Relaxed structures: R-3c AlF3(0001) on P3121 AlPO4(0001)

2 cells of AlF3(0001) on 2 of AlPO4(0001), with [11-20] along [2-1-10]; the film is strained by +2.0% and +2.0% in the plane and −1.2% along its normal. The learned potential PET-MAD placed the film on the substrate, for up to three pairs of terminations. DFT then relaxed up to 6 Å on each side of the interface, with the rest of the substrate held and the rest of the film rigid, and the same atoms of each slab alone.

The interface (30 Al, 54 F, 48 O and 12 P atoms), relaxed in r2SCAN+rVV10:
144
Lattice="-2.446 4.2365 0 -7.3379 -4.2365 0 0 0 56" pbc="T T F"
O -7.253 0.199 7.237
O -1.966 0.262 7.495
O -8.403 -1.627 8.619
O -3.708 -1.406 8.589
P -7.622 -0.267 8.56
Al -0.705 0.899 8.579
P -2.92 -0.179 8.65
O -6.313 -3.398 9.188
O -3.616 1.078 9.196
O -6.567 -0.412 9.684
O -1.594 -0.312 9.727
Al -6.031 -1.939 10.37
Al -3.649 2.307 10.415
O -4.549 -1.753 11.203
O -2.12 2.515 11.211
O -7.143 -2.449 11.644
O -4.676 1.803 11.716
P -6.07 1.966 12.296
P -1.183 1.973 12.283
O -6.548 0.618 12.818
O -1.656 0.618 12.818
O -8.492 -1.275 13.451
O -3.6 -1.275 13.451
Al -7.527 0 14.12
Al -2.635 0 14.12
O -6.046 -2.962 14.79
O -3.6 1.275 14.79
O -6.548 -0.618 15.423
O -1.656 -0.618 15.423
P -6.019 -1.952 15.934
P -3.573 2.284 15.934
O -4.599 -1.743 16.446
O -2.153 2.494 16.446
O -6.88 -2.48 17.079
O -4.434 1.756 17.079
Al -6.021 1.955 17.748
Al -1.129 1.955 17.748
O -6.642 0.482 18.417
O -1.75 0.481 18.417
O -8.421 -1.125 19.051
O -3.529 -1.125 19.051
P -7.529 0 19.562
P -2.638 0 19.562
O -5.975 -3.111 20.073
O -3.529 1.125 20.073
O -6.642 -0.482 20.707
O -1.75 -0.481 20.707
Al -6.021 -1.955 21.376
Al -3.575 2.282 21.376
O -4.434 -1.756 22.045
O -1.988 2.48 22.045
O -7.045 -2.494 22.678
O -4.599 1.743 22.678
P -6.022 1.948 23.194
P -1.13 1.949 23.194
O -6.554 0.608 23.698
O -1.663 0.608 23.698
O -8.497 -1.285 24.349
O -3.606 -1.285 24.349
Al -7.533 0.002 25.007
Al -2.642 0.002 25.008
O -6.094 -2.98 25.658
O -3.65 1.256 25.659
O -6.554 -0.616 26.316
O -1.663 -0.614 26.317
P -6.119 -1.993 26.826
P -3.675 2.245 26.826
O -4.703 -1.866 27.404
O -2.26 2.373 27.407
O -7.082 -2.494 27.888
O -4.638 1.743 27.889
Al -6.131 2.094 28.798
Al -1.238 2.096 28.797
F -5.888 0.627 29.744
F -0.994 0.627 29.742
F -7.729 -0.976 29.832
F -2.836 -0.979 29.832
F -5.175 -1.804 29.884
F -2.734 2.434 29.874
Al -6.239 -0.738 30.859
Al -1.346 -0.736 30.858
F -6.693 -2.131 31.888
F -4.815 -0.365 31.894
F -7.243 0.357 31.898
F -2.346 0.359 31.9
F -4.244 2.106 31.887
F -2.371 3.873 31.897
Al -6.238 -3.538 32.927
Al -3.791 0.696 32.925
F -2.788 1.788 33.949
F -7.676 -3.207 33.965
F -5.239 -2.447 33.955
F -8.256 -0.716 33.954
F -3.362 -0.715 33.956
F -5.224 1.031 33.968
Al -3.795 -2.126 34.992
Al -1.349 2.111 34.992
F -7.24 -1.805 36.019
F -4.79 -1.03 36.021
F -6.692 0.698 36.019
F -1.8 0.698 36.019
F -4.794 2.431 36.019
F -2.344 3.206 36.021
Al -6.241 -0.713 37.047
Al -1.349 -0.713 37.047
F -5.792 -2.123 38.077
F -7.691 -0.396 38.074
F -2.799 -0.396 38.074
F -5.24 0.379 38.075
F -0.348 0.379 38.075
F -3.346 2.114 38.077
Al -6.241 -3.538 39.103
Al -3.795 0.699 39.103
F -7.236 -2.442 40.131
F -9.138 -0.714 40.13
F -4.246 -0.714 40.13
F -7.24 1.019 40.13
F -2.348 1.019 40.13
F -4.79 1.794 40.131
Al -3.795 -2.125 41.158
Al -1.349 2.112 41.158
F -5.223 -1.772 42.215
F -7.698 -1.018 42.169
F -2.777 -1.04 42.202
F -5.812 0.704 42.194
F -0.894 0.686 42.181
F -2.786 2.402 42.216
Al -6.275 -0.703 43.234
Al -1.32 -0.723 43.224
F -6.779 -2.127 44.207
F -2.305 0.407 44.237
F -4.865 -0.322 44.3
F -7.27 0.39 44.253
F -4.292 2.112 44.298
F -2.341 3.84 44.278
Al -3.732 0.681 45.222
Al -6.226 -3.458 45.318
F -7.842 -3.359 46.325
F -2.949 1.979 46.299
F -5.478 -2.405 46.372
F -8.241 -0.681 46.378
F -3.581 -0.359 46.504
Al -1.424 2.096 47.103
F -1.465 2.054 48.728

The strained slab of R-3c AlF3(0001) alone (18 Al and 54 F atoms), relaxed in r2SCAN+rVV10:
72
Lattice="-2.446 4.2365 0 -7.3379 -4.2365 0 0 0 34.56" pbc="T T F"
F -8.597 -2.044 6.648
Al -1.296 2.154 8.264
F -5.432 -1.457 8.871
F -2.699 -0.783 8.987
F -0.689 0.761 9.048
F -2.812 2.428 9
F -7.775 -0.818 9.065
Al -1.415 -0.689 10.043
Al -6.258 -0.784 10.132
F -6.73 -2.147 11.129
F -4.822 -0.297 11.058
F -7.216 0.418 11.06
F -4.234 2.144 11.108
F -2.348 3.831 11.085
F -2.293 0.453 11.158
Al -6.246 -3.569 12.13
Al -3.784 0.733 12.12
F -8.22 -0.736 13.138
F -3.387 -0.711 13.141
F -7.674 -3.234 13.181
F -5.238 -2.473 13.153
F -5.232 1.037 13.165
F -2.798 1.804 13.188
Al -3.793 -2.125 14.195
Al -1.347 2.111 14.195
F -7.238 -1.805 15.222
F -4.788 -1.03 15.223
F -6.69 0.698 15.222
F -1.798 0.698 15.222
F -4.792 2.432 15.222
F -2.342 3.207 15.223
Al -6.239 -0.712 16.25
Al -1.347 -0.712 16.25
F -5.79 -2.122 17.279
F -7.689 -0.395 17.277
F -2.797 -0.395 17.277
F -5.238 0.38 17.278
F -0.346 0.38 17.278
F -3.344 2.114 17.279
Al -6.239 -3.537 18.305
Al -3.793 0.699 18.305
F -7.234 -2.442 19.334
F -9.136 -0.714 19.332
F -4.244 -0.714 19.332
F -7.238 1.02 19.332
F -2.346 1.02 19.332
F -4.788 1.795 19.334
Al -3.793 -2.124 20.361
Al -1.347 2.112 20.361
F -5.221 -1.771 21.418
F -7.696 -1.018 21.372
F -2.775 -1.039 21.405
F -5.81 0.705 21.397
F -0.892 0.686 21.383
F -2.784 2.403 21.418
Al -6.273 -0.702 22.437
Al -1.318 -0.723 22.426
F -6.777 -2.127 23.409
F -2.303 0.407 23.439
F -4.863 -0.321 23.503
F -7.268 0.39 23.456
F -4.289 2.112 23.5
F -2.339 3.84 23.481
Al -3.73 0.681 24.425
Al -6.224 -3.458 24.521
F -7.84 -3.359 25.527
F -2.947 1.98 25.502
F -5.476 -2.405 25.575
F -8.239 -0.681 25.581
F -3.579 -0.358 25.706
Al -1.422 2.097 26.305
F -1.463 2.054 27.931

The interface (30 Al, 54 F, 48 O and 12 P atoms), relaxed in r2SCAN+rVV10:
144
Lattice="-2.446 4.2365 0 -7.3379 -4.2365 0 0 0 53.76" pbc="T T F"
O -7.253 0.199 6.624
O -1.966 0.262 6.882
P -7.622 -0.267 7.947
O -8.403 -1.627 8.006
O -3.708 -1.406 7.976
P -2.92 -0.179 8.037
Al -0.705 0.899 7.966
O -6.313 -3.398 8.575
O -3.616 1.078 8.583
O -6.567 -0.412 9.071
O -1.594 -0.312 9.115
Al -6.031 -1.939 9.757
Al -3.649 2.307 9.802
O -4.549 -1.753 10.59
O -2.12 2.515 10.598
O -7.143 -2.449 11.031
O -4.676 1.803 11.103
P -6.07 1.966 11.683
P -1.183 1.973 11.67
O -6.548 0.618 12.205
O -1.656 0.618 12.205
O -8.492 -1.275 12.838
O -3.6 -1.275 12.838
Al -7.527 0 13.508
Al -2.635 0 13.508
O -6.046 -2.962 14.177
O -3.6 1.275 14.177
O -6.548 -0.618 14.81
O -1.656 -0.618 14.81
P -6.019 -1.952 15.322
P -3.573 2.284 15.322
O -4.599 -1.743 15.833
O -2.153 2.494 15.833
O -6.88 -2.48 16.466
O -4.434 1.756 16.466
Al -6.021 1.955 17.135
Al -1.129 1.955 17.135
O -6.642 0.482 17.804
O -1.75 0.481 17.804
O -8.421 -1.125 18.438
O -3.529 -1.125 18.438
P -7.529 0 18.949
P -2.638 0 18.949
O -5.975 -3.111 19.46
O -3.529 1.125 19.46
O -6.642 -0.482 20.094
O -1.75 -0.481 20.094
Al -6.021 -1.955 20.763
Al -3.575 2.282 20.763
O -4.434 -1.756 21.432
O -1.988 2.48 21.432
O -7.045 -2.494 22.066
O -4.599 1.743 22.066
P -8.429 -2.133 22.604
P -5.99 2.09 22.616
O -1.557 0.849 23.316
O -6.609 0.918 23.366
O -8.461 -0.95 23.537
O -3.386 -1.003 23.611
Al -2.05 -0.303 24.472
Al -7.842 0.351 24.485
O -6.691 -2.908 25.249
O -3.26 2.84 25.15
O -7.106 -0.466 25.822
O -2.778 0.438 25.897
O -4.848 -1.549 26.006
P -6.365 -1.731 26.211
P -3.413 1.792 26.261
O -4.907 1.588 26.461
Al -3.654 -1.647 27.281
O -2.716 2.207 27.574
O -6.713 -2.011 27.684
F -4.663 -0.506 28.301
F -6.886 1.35 28.271
F -2.4 -1.063 28.428
Al -5.671 -1.748 29.154
Al -3.354 2.487 29.18
F -1.84 2.039 30.045
F -4.319 1.363 30.124
F -6.682 -2.829 30.158
F -6.262 -0.34 30.19
F -1.039 -0.349 30.201
F -4.341 -1.968 30.427
Al -5.749 1.059 31.23
Al -0.782 1.103 31.203
F -7.751 -1.71 32.202
F -4.684 -0.008 32.234
F -2.247 0.728 32.202
F -9.58 0.045 32.28
F -7.13 0.738 32.314
F -5.215 2.464 32.273
Al -8.151 -0.336 33.303
Al -3.249 -0.348 33.274
F -6.149 -3.171 34.322
F -4.253 -1.437 34.32
F -6.695 -0.659 34.32
F -1.803 -0.659 34.32
F -3.703 1.066 34.322
F -1.807 2.8 34.32
Al -5.699 -1.755 35.348
Al -3.253 2.481 35.348
F -7.145 -2.076 36.376
F -5.248 -0.341 36.375
F -7.148 1.388 36.377
F -2.256 1.388 36.377
F -4.699 2.16 36.376
F -2.802 3.896 36.375
Al -5.698 1.069 37.404
Al -0.806 1.069 37.404
F -6.695 -3.483 38.43
F -8.595 -1.759 38.432
F -3.703 -1.759 38.432
F -6.699 -0.024 38.431
F -1.807 -0.024 38.431
F -4.249 0.753 38.43
Al -8.145 -0.343 39.459
Al -3.253 -0.343 39.459
F -7.148 -1.437 40.488
F -4.699 -0.664 40.487
F -7.694 1.071 40.486
F -2.802 1.071 40.486
F -4.702 2.8 40.488
F -2.253 3.573 40.487
Al -5.71 -1.755 41.53
Al -3.247 2.481 41.503
F -1.229 -0.35 42.531
F -4.243 1.389 42.516
F -6.724 -2.819 42.628
F -4.257 -2.067 42.565
F -6.134 -0.323 42.555
F -1.799 2.198 42.56
Al -0.901 1.037 43.606
Al -5.649 1.11 43.574
F -4.719 0.046 44.627
F -7.117 0.736 44.605
F -2.321 0.694 44.553
F -5.174 2.493 44.61
F -7.738 -1.825 44.728
F -9.642 -0.018 44.696
Al -8.132 -0.324 45.493
Al -3.436 -0.52 45.734
F -4.463 -1.627 46.467
F -2.76 0.36 46.962
F -8.144 -0.318 47.11

The strained slab of R-3c AlF3(0001) alone (18 Al and 54 F atoms), relaxed in r2SCAN+rVV10:
72
Lattice="-2.446 4.2365 0 -7.3379 -4.2365 0 0 0 33.6" pbc="T T F"
F -3.285 2.441 7.104
F -6.385 -2.312 7.285
F -4.476 -0.498 7.778
Al -5.539 -1.582 8.491
Al -3.259 2.422 8.71
F -1.201 -0.317 9.483
F -1.748 2.115 9.492
F -4.237 -2.183 9.563
F -6.233 -0.377 9.623
F -4.271 1.378 9.616
F -6.616 -2.831 9.677
Al -5.748 1.013 10.636
Al -0.713 1.069 10.598
F -4.695 -0.045 11.644
F -2.226 0.697 11.587
F -5.274 2.447 11.649
F -7.729 -1.774 11.671
F -9.603 -0.075 11.658
F -7.156 0.728 11.695
Al -8.154 -0.367 12.698
Al -3.245 -0.364 12.671
F -6.152 -3.193 13.717
F -4.256 -1.459 13.716
F -6.698 -0.681 13.716
F -1.806 -0.681 13.716
F -3.706 1.044 13.717
F -1.81 2.778 13.716
Al -5.702 -1.777 14.744
Al -3.256 2.459 14.744
F -7.148 -2.098 15.772
F -5.251 -0.363 15.771
F -7.151 1.366 15.773
F -2.259 1.366 15.773
F -4.702 2.138 15.772
F -2.805 3.873 15.771
Al -5.701 1.046 16.799
Al -0.809 1.046 16.799
F -6.698 -3.506 17.826
F -8.598 -1.781 17.828
F -3.706 -1.781 17.828
F -6.702 -0.046 17.826
F -1.81 -0.046 17.826
F -4.252 0.731 17.826
Al -8.148 -0.365 18.854
Al -3.256 -0.365 18.854
F -7.151 -1.459 19.884
F -4.702 -0.686 19.882
F -7.697 1.049 19.881
F -2.805 1.049 19.881
F -4.705 2.778 19.884
F -2.256 3.55 19.882
Al -5.713 -1.777 20.926
Al -3.25 2.459 20.899
F -1.232 -0.372 21.927
F -4.246 1.367 21.912
F -6.727 -2.841 22.024
F -4.26 -2.089 21.961
F -6.137 -0.345 21.951
F -1.802 2.176 21.956
Al -0.904 1.015 23.002
Al -5.652 1.087 22.97
F -2.324 0.672 23.949
F -4.722 0.024 24.023
F -7.12 0.714 24
F -5.177 2.471 24.006
F -7.741 -1.847 24.124
F -9.645 -0.04 24.092
Al -8.135 -0.346 24.889
Al -3.439 -0.542 25.13
F -4.466 -1.649 25.862
F -2.763 0.338 26.358
F -8.147 -0.34 26.505
